Relaxed surfaces of InSc3 (P63/mmc)

Miller indices refer to the conventional cell with roughly a = 6.4 Å, c = 5.2 Å. A slab's termination, or an adsorbate's site, needn't be the most stable one. Unless it was free, the lattice is the bulk crystal's, which may come from another functional.

A (10-10) slab (4 In and 12 Sc atoms, net moment 4 μB), relaxed in r2SCAN:
16
Lattice="5.2153 0 0 0 6.4018 0 0 0 24.1986" pbc="T T F"
Sc 3.911 3.201 7.422
In 3.911 0 7.626
Sc 1.304 1.59 8.364
Sc 1.304 4.812 8.364
Sc 3.911 1.591 10.263
Sc 3.911 4.811 10.263
In 1.304 0 11.171
Sc 1.304 3.201 11.199
Sc 3.911 0 13
In 3.911 3.201 13.028
Sc 1.304 1.61 13.936
Sc 1.304 4.792 13.936
Sc 3.911 1.611 15.835
Sc 3.911 4.791 15.835
In 1.304 3.201 16.573
Sc 1.304 0 16.777

A (0001) slab (4 In and 12 Sc atoms, net moment 9.7 μB), relaxed in r2SCAN:
16
Lattice="6.4018 0 0 -3.2009 5.5441 0 0 0 22.7229" pbc="T T F"
Sc 1.605 0.927 7.487
Sc 4.797 0.927 7.487
In 0 3.696 7.511
Sc 3.201 3.691 7.487
Sc 0 1.872 10.042
Sc -1.58 4.608 10.042
Sc 1.58 4.608 10.042
In 3.201 1.848 10.058
Sc 1.621 0.936 12.681
Sc 4.781 0.936 12.681
In 0 3.696 12.665
Sc 3.201 3.672 12.681
In 3.201 1.848 15.212
Sc 0 1.854 15.236
Sc -1.596 4.617 15.236
Sc 1.596 4.617 15.236

A (20-21) slab (10 In and 30 Sc atoms, net moment 20.9 μB), relaxed in r2SCAN:
40
Lattice="6.4018 0 0 3.2009 11.8125 0 0 0 25.1248" pbc="T T F"
Sc 6.402 4.714 7.42
Sc 4.784 10.849 7.517
Sc 8.019 10.849 7.517
In 3.201 4.969 7.616
Sc 3.201 1.875 7.743
In 6.402 1.656 7.936
Sc 4.817 7.543 7.901
Sc 7.987 7.543 7.901
Sc 1.573 3.608 9.892
Sc 4.829 3.608 9.892
Sc 6.402 9.448 9.906
In 3.201 9.486 9.861
Sc 1.6 0.416 10.32
Sc 4.802 0.416 10.32
In 6.402 6.313 10.303
Sc 3.201 6.373 10.352
Sc 4.841 8.206 12.342
Sc 7.963 8.206 12.342
Sc 3.201 2.282 12.4
In 6.402 2.283 12.364
Sc 3.201 10.934 12.724
Sc 1.561 5.011 12.782
Sc 4.841 5.011 12.782
In 6.402 10.934 12.761
Sc 1.601 0.988 14.805
Sc 4.801 0.988 14.805
Sc 3.201 6.843 14.773
In 6.402 6.903 14.822
Sc 6.402 3.768 15.219
Sc 4.829 9.608 15.233
Sc 7.974 9.608 15.233
In 3.201 3.73 15.264
Sc 1.585 5.673 17.224
Sc 4.817 5.673 17.224
In 6.402 11.56 17.189
Sc 3.201 11.341 17.382
In 3.201 8.248 17.508
Sc 1.618 2.367 17.608
Sc 4.784 2.367 17.608
Sc 6.402 8.502 17.704

A (30-31) slab (12 In and 36 Sc atoms, net moment 21.1 μB), relaxed in r2SCAN:
48
Lattice="6.4018 0 0 3.2009 16.5991 0 0 0 24.5355" pbc="T T F"
Sc 3.201 2.445 7.489
In 6.402 2.359 7.619
Sc 4.789 16.303 7.571
Sc 8.015 16.303 7.571
Sc 6.402 10.269 8.294
Sc 4.828 13.137 8.422
Sc 7.975 13.137 8.422
In 3.201 10.558 8.464
Sc 3.201 7.515 9.027
Sc 1.6 4.633 9.154
Sc 4.802 4.633 9.154
In 6.402 7.334 9.265
Sc 1.588 1.509 10.143
Sc 4.814 1.509 10.143
In 3.201 15.323 10.101
Sc 6.402 15.307 10.149
Sc 4.828 9.546 10.896
Sc 7.975 9.546 10.896
Sc 3.201 12.321 10.998
In 6.402 12.272 10.98
Sc 3.201 3.685 11.832
In 6.402 3.696 11.795
Sc 1.592 6.445 11.78
Sc 4.809 6.445 11.78
In 3.201 0.58 12.741
Sc 6.402 0.592 12.704
Sc 4.809 14.43 12.755
Sc 7.994 14.43 12.755
Sc 3.201 8.554 13.537
In 6.402 8.604 13.555
Sc 4.828 11.329 13.64
Sc 7.975 11.329 13.64
Sc 1.613 2.768 14.392
Sc 4.789 2.768 14.392
In 3.201 5.552 14.435
Sc 6.402 5.568 14.387
In 6.402 13.541 15.271
Sc 4.802 16.243 15.381
Sc 8.002 16.243 15.381
Sc 3.201 13.36 15.509
Sc 1.573 7.739 16.114
Sc 4.828 7.739 16.114
In 3.201 10.318 16.072
Sc 6.402 10.606 16.241
In 3.201 1.917 16.917
Sc 6.402 1.832 17.047
Sc 1.613 4.572 16.965
Sc 4.789 4.572 16.965

A (10-11) slab (6 In and 18 Sc atoms, net moment 9.9 μB), relaxed in r2SCAN with the first 8 atoms held:
24
Lattice="6.4018 0 0 3.2009 7.6116 0 0 0 25.0399" pbc="T T F"
Sc 4.776 5.57 11.249
Sc 8.028 5.57 11.249
Sc 1.575 1.112 11.862
Sc 4.827 1.112 11.862
Sc 3.201 3.583 13.118
In 6.402 3.561 13.138
In 3.201 6.694 13.771
Sc 6.402 6.673 13.791
Sc 1.598 1.891 7.561
Sc 4.804 1.891 7.561
Sc 4.781 5.153 8.052
Sc 8.022 5.153 8.052
In 3.201 7.565 9.325
Sc 6.402 7.61 9.376
In 3.201 3.148 9.935
Sc 6.402 3.103 9.962
Sc 1.585 1.52 15.048
Sc 4.817 1.52 15.048
Sc 4.796 4.714 15.733
Sc 8.008 4.714 15.733
In 6.402 7.152 16.783
Sc 3.201 7.179 17.053
In 6.402 2.634 17.35
Sc 3.201 2.527 17.572

A (10-13) slab (14 In and 42 Sc atoms, net moment 28.7 μB), relaxed in r2SCAN:
56
Lattice="6.4018 0 0 3.2009 17.4309 0 0 0 26.2438" pbc="T T F"
Sc 4.752 13.559 7.632
Sc 8.051 13.559 7.632
Sc 6.402 3.076 8.04
In 3.201 2.716 8.162
Sc 6.402 10.887 8.335
In 3.201 10.881 8.36
Sc 1.595 0.2 8.801
Sc 4.806 0.2 8.801
Sc 1.608 8.229 9.133
Sc 4.794 8.229 9.133
Sc 3.201 5.425 9.748
In 3.201 15.087 9.765
Sc 6.402 15.07 9.836
In 6.402 5.546 9.909
Sc 4.764 12.419 10.573
Sc 8.039 12.419 10.573
Sc 1.594 2.834 10.697
Sc 4.808 2.834 10.697
Sc 3.201 9.819 11.357
In 6.402 9.794 11.354
Sc 6.402 0.132 11.573
In 3.201 0.174 11.584
Sc 1.59 7.113 12.08
Sc 4.812 7.113 12.08
Sc 4.77 14.99 12.512
Sc 8.033 14.99 12.512
In 3.201 4.494 12.879
Sc 6.402 4.536 12.933
Sc 6.402 12.286 13.311
In 3.201 12.328 13.365
Sc 1.631 1.832 13.732
Sc 4.77 1.832 13.732
Sc 4.812 9.709 14.163
Sc 7.992 9.709 14.163
In 3.201 16.648 14.66
Sc 6.402 16.69 14.671
Sc 3.201 7.003 14.887
In 6.402 7.028 14.889
Sc 4.808 13.988 15.546
Sc 7.996 13.988 15.546
Sc 1.637 4.403 15.671
Sc 4.764 4.403 15.671
In 6.402 11.275 16.334
Sc 6.402 1.751 16.407
In 3.201 1.735 16.479
Sc 3.201 11.397 16.496
Sc 1.608 8.593 17.111
Sc 4.794 8.593 17.111
Sc 4.806 16.622 17.443
Sc 7.997 16.622 17.443
In 3.201 5.941 17.884
Sc 6.402 5.935 17.909
In 3.201 14.106 18.082
Sc 6.402 13.746 18.204
Sc 1.65 3.263 18.612
Sc 4.752 3.263 18.612
